Relaxed surfaces of ZrIn (Cmcm)

Miller indices refer to the conventional cell with roughly a = 3.4 Å, b = 11.6 Å, c = 4.4 Å. A slab's termination, or an adsorbate's site, needn't be the most stable one. Unless it was free, the lattice is the bulk crystal's, which may come from another functional.

A (001) slab (6 In and 6 Zr atoms), relaxed in PBEsol:
12
Lattice="3.3761 0 0 -1.688 5.8301 0 0 0 26.1681" pbc="T T F"
In 1.688 0.619 7.243
Zr 1.688 3.698 7.715
Zr 0 1.954 9.654
In 0 4.985 9.766
In 1.688 0.88 11.965
Zr 1.688 3.816 11.97
Zr 0 2.014 14.198
In 0 4.95 14.203
In 1.688 0.845 16.402
Zr 1.688 3.876 16.514
Zr 0 2.132 18.453
In 0 5.211 18.926

A (010) slab (6 In and 6 Zr atoms), relaxed in PBEsol:
12
Lattice="3.3761 0 0 0 4.4673 0 0 0 30.745" pbc="T T F"
In 0 1.117 7.434
Zr 1.688 3.35 8.606
Zr 0 1.117 10.453
In 1.688 3.35 11.59
In 1.688 1.117 13.327
Zr 0 3.35 14.454
Zr 1.688 1.117 16.291
In 0 3.35 17.418
In 0 1.117 19.155
Zr 1.688 3.35 20.292
Zr 0 1.117 22.139
In 1.688 3.35 23.311

A (111) slab (12 In and 12 Zr atoms), relaxed in PBEsol:
24
Lattice="5.5995 0 0 1.0178 5.9836 0 0 0 29.0409" pbc="T T F"
In 5.441 1.335 7.445
Zr 2.779 2.472 7.93
In 2.969 5.441 8.072
Zr 5.788 4.234 8.354
In 3.688 0.71 10.169
Zr 0.916 1.841 10.294
Zr 3.637 3.685 10.606
In 0.849 4.682 11.189
In 1.748 0.165 12.641
Zr 4.558 1.194 13.083
Zr 1.719 3.004 13.509
In 4.506 4.109 13.551
Zr 2.356 0.555 15.532
In 6.186 5.434 15.49
Zr 5.116 2.365 15.958
In 2.327 3.394 16.4
In 4.243 4.86 17.852
Zr 1.456 5.857 18.435
Zr 3.159 1.718 18.747
In 5.986 2.849 18.872
Zr 4.904 5.308 20.687
In 2.123 4.101 20.969
Zr 1.295 1.087 21.111
In 4.234 2.224 21.596

A (112) slab (14 In and 14 Zr atoms), relaxed in PBEsol:
28
Lattice="6.0695 0 0 -1.8779 7.8754 0 0 0 27.2465" pbc="T T F"
In -0.034 0.441 7.78
Zr 1.183 7.68 7.843
In 0.309 4.915 8.137
Zr 3.212 5.482 8.811
In 4.791 2.881 9.357
Zr 1.911 2.28 9.502
In -0.576 7.334 10.147
Zr 4.225 0.176 10.588
Zr 1.053 4.999 11.13
In 3.849 5.707 11.693
In 0.275 2.225 11.954
Zr 3.207 2.851 12.28
Zr 0.018 7.724 13.026
In 4.713 0.534 13.532
In -0.521 4.808 13.714
Zr 2.296 5.492 14.221
Zr 0.985 2.49 14.966
In 3.917 3.116 15.292
In -1.535 7.51 15.554
Zr 3.138 0.342 16.117
Zr -0.033 5.165 16.658
In 2.89 5.883 17.1
Zr 2.28 3.061 17.745
In 5.47 2.46 17.89
Zr -0.898 7.735 18.436
In 3.883 0.427 19.109
Zr 1.131 5.536 19.403
In 4.225 4.901 19.467

A (041) slab (12 In and 12 Zr atoms), relaxed in PBEsol:
24
Lattice="3.3761 0 0 -1.688 10.6684 0 0 0 27.5238" pbc="T T F"
In 1.688 7.921 7.249
In 1.688 4.996 7.567
Zr 0 2.475 7.683
Zr 0 10.42 7.985
Zr 0 6.209 9.881
In 0 0.879 10.145
In 1.688 8.703 10.098
Zr 1.688 3.372 10.219
Zr 0 9.958 12.323
In 0 4.592 12.416
Zr 1.688 7.081 12.577
In 0 1.793 12.771
In 0 8.32 14.753
Zr 1.688 3.032 14.947
In 0 5.521 15.108
Zr 0 0.155 15.201
Zr 1.688 6.741 17.305
In 1.688 1.41 17.426
In 0 9.234 17.379
Zr 0 3.904 17.642
Zr 1.688 10.362 19.539
Zr 0 7.639 19.841
In 1.688 5.117 19.957
In 1.688 2.192 20.274
